Relaxed surfaces of Th2BrClN2 (P4mm)

Miller indices refer to the conventional cell with roughly a = 4.1 Å, c = 7.6 Å. A slab's termination, or an adsorbate's site, needn't be the most stable one. Unless it was free, the lattice is the bulk crystal's, which may come from another functional.

A (001) slab (2 Br, 2 Cl, 4 N and 4 Th atoms), relaxed in r2SCAN with the first 4 atoms held:
12
Lattice="4.0884 0 0 0 4.0884 0 0 0 28.4906" pbc="T T F"
Th 2.044 2.044 11.594
Br 0 0 13.268
Cl 2.044 2.044 15.222
Th 0 0 16.699
Cl 2.044 2.044 7.736
Th 0 0 9.291
N 2.044 0 10.443
N 0 2.044 10.443
N 2.044 0 17.852
N 0 2.044 17.852
Th 2.044 2.044 19.002
Br 0 0 20.744

A (100) slab (4 Br, 4 Cl, 8 N and 8 Th atoms), relaxed in r2SCAN with the first 12 atoms held:
24
Lattice="4.0884 0 0 0 7.4122 0 0 0 29.9293" pbc="T T F"
N 2.044 1.138 11.898
Br 0 3.953 11.898
Th 0 7.384 11.898
N 0 1.138 13.943
Th 2.044 2.279 13.943
Cl 2.044 5.907 13.943
N 2.044 1.138 15.987
Br 0 3.953 15.987
Th 0 7.384 15.987
N 0 1.138 18.031
Th 2.044 2.279 18.031
Cl 2.044 5.907 18.031
Br 0 3.969 7.737
N 2.044 0.759 7.888
Th 0 7.21 8.036
Th 2.044 2.24 9.732
N 0 1.106 9.835
Cl 2.044 5.834 9.961
Br 0 4.003 19.942
N 2.044 1.192 20.116
Th 0 0.031 20.211
Th 2.044 2.491 21.907
Cl 2.044 5.82 22.017
N 0 1.543 22.054

A (102) slab (5 Br, 5 Cl, 10 N and 10 Th atoms), relaxed in r2SCAN with the first 8 atoms held:
30
Lattice="4.0884 0 0 0 11.0363 0 0 0 27.9762" pbc="T T F"
N 2.044 5.742 11.929
N 0 4.228 13.302
Th 0 1.93 13.811
Br 0 7.633 14.015
Th 2.044 4.994 14.147
Cl 2.044 10.46 14.089
N 2.044 2.713 14.675
N 0 1.199 16.047
Cl 2.044 7.094 6.725
N 0 10.681 8.096
Th 0 8.399 8.312
Br 0 3.064 8.574
Th 2.044 0.309 8.892
N 2.044 9.077 9.311
N 0 7.251 10.453
Th 0 4.948 11.098
Cl 2.044 2.44 11.374
Th 2.044 8.047 11.381
Br 0 10.709 11.402
Th 0 9.917 16.48
Br 0 4.589 16.676
Cl 2.044 7.385 16.759
Th 2.044 1.96 16.913
N 2.044 10.691 17.352
N 0 9.114 18.674
Th 0 6.866 19.25
Cl 2.044 4.568 19.425
Th 2.044 9.865 19.511
Br 0 1.339 19.763
N 2.044 7.665 20.033

A (201) slab (6 Br, 6 Cl, 12 N and 12 Th atoms), relaxed in r2SCAN with the first 14 atoms held:
36
Lattice="4.0884 0 0 0 15.3778 0 0 0 27.9631" pbc="T T F"
Br 0 2.724 11.751
Cl 2.044 12.297 12.271
Th 0 6.032 12.663
N 2.044 7.155 12.973
N 0 14.844 12.973
Th 2.044 0.566 13.277
Br 0 9.87 13.722
Cl 2.044 4.064 14.241
Th 0 13.177 14.634
N 0 6.612 14.944
N 2.044 14.301 14.944
Th 2.044 7.712 15.247
Br 0 1.637 15.692
Cl 2.044 11.21 16.212
Br 0 3.732 7.766
Th 0 6.841 8.882
N 2.044 7.806 8.987
N 0 0.529 9.123
Th 2.044 1.555 9.36
Br 0 10.986 9.723
Cl 2.044 5.014 10.383
Th 0 14.225 10.726
N 0 7.654 10.953
N 2.044 15.335 10.995
Th 2.044 8.782 11.138
Th 0 5.003 16.823
N 0 13.784 16.918
N 2.044 6.172 17
Th 2.044 14.857 17.204
Br 0 8.928 17.528
Cl 2.044 3.085 18.09
Th 0 12.145 18.539
N 2.044 13.196 18.793
N 0 6.027 18.965
Th 2.044 6.973 19.069
Cl 2.044 10.094 20.035

A (103) slab (5 Br, 5 Cl, 10 N and 10 Th atoms), relaxed in r2SCAN with the first 12 atoms held:
30
Lattice="4.0884 0 0 0 14.3308 0 0 0 25.578" pbc="T T F"
Th 2.044 3.263 11.048
N 2.044 0.923 11.129
Br 0 5.878 11.424
Cl 2.044 8.639 12.039
Th 0 11.152 12.246
N 0 13.504 12.186
N 2.044 11.755 13.244
Th 2.044 14.095 13.163
Br 0 2.379 13.539
Cl 2.044 5.139 14.154
N 0 10.005 14.301
Th 0 7.653 14.361
Cl 2.044 1.533 7.509
N 0 6.12 8.003
Th 0 3.842 8.09
Th 2.044 6.757 8.903
N 2.044 4.447 9.039
Br 0 9.214 9.21
Cl 2.044 12.344 9.74
N 0 2.668 10.062
Th 0 0.296 10.16
N 2.044 8.268 15.349
Th 2.044 10.612 15.272
Br 0 13.149 15.734
Cl 2.044 2.004 16.352
N 0 6.536 16.409
Th 0 4.218 16.587
Th 2.044 7.131 17.349
N 2.044 4.893 17.496
Br 0 9.663 17.969

A (101) slab (4 Br, 4 Cl, 8 N and 8 Th atoms), relaxed in r2SCAN with the first 9 atoms held:
24
Lattice="4.0884 0 0 0 8.4649 0 0 0 29.0933" pbc="T T F"
Th 2.044 7.498 12.371
Th 0 4.491 13.047
N 2.044 5.512 13.61
Cl 2.044 2.211 14.123
Br 0 7.977 14.97
N 0 4.525 15.4
Th 2.044 5.524 15.951
Th 0 2.517 16.627
N 2.044 3.537 17.19
Br 0 3.378 7.815
N 0 8.384 8.281
Th 2.044 0.875 8.732
Th 0 6.407 9.492
N 2.044 7.425 9.996
Cl 2.044 4.193 10.613
Br 0 1.458 11.316
N 0 6.515 11.821
Cl 2.044 0.278 17.716
Br 0 6.023 18.493
N 0 2.6 18.986
Th 2.044 3.582 19.518
Th 0 0.65 20.243
N 2.044 1.648 20.705
Cl 2.044 6.933 21.158

A (100) slab (8 Br, 8 Cl, 16 N and 16 Th atoms), relaxed in r2SCAN with the first 18 atoms held:
48
Lattice="4.0884 0 0 0 14.8244 0 0 0 31.9735" pbc="T T F"
N 2.044 1.138 13.943
Br 0 3.953 13.943
Th 0 7.384 13.943
N 2.044 8.55 13.943
Br 0 11.366 13.943
Th 0 14.797 13.943
N 0 1.138 15.987
Th 2.044 2.279 15.987
Cl 2.044 5.907 15.987
N 0 8.55 15.987
Th 2.044 9.691 15.987
Cl 2.044 13.319 15.987
N 2.044 1.138 18.031
Br 0 3.953 18.031
Th 0 7.384 18.031
N 2.044 8.55 18.031
Br 0 11.366 18.031
Th 0 14.797 18.031
Th 2.044 9.586 7.771
N 0 8.766 7.873
Br 0 12.14 7.919
Cl 2.044 6.235 8.078
Th 0 7.465 9.781
N 2.044 8.824 9.842
N 2.044 0.802 9.887
Th 0 14.71 9.889
Br 0 3.754 9.994
Cl 2.044 12.792 11.328
Th 2.044 2.203 11.736
N 0 0.951 11.873
Cl 2.044 6.048 11.872
N 0 8.629 11.907
Th 2.044 9.72 11.959
Th 2.044 2.308 20.014
N 0 1.217 20.067
N 0 8.363 20.101
Cl 2.044 13.46 20.101
Th 2.044 9.615 20.237
Cl 2.044 5.38 20.646
Br 0 11.166 21.979
N 2.044 1.412 22.131
Th 0 7.298 22.084
N 2.044 8.214 22.087
Th 0 0.053 22.192
Cl 2.044 13.647 23.896
N 0 1.354 24.101
Br 0 4.728 24.054
Th 2.044 2.174 24.203
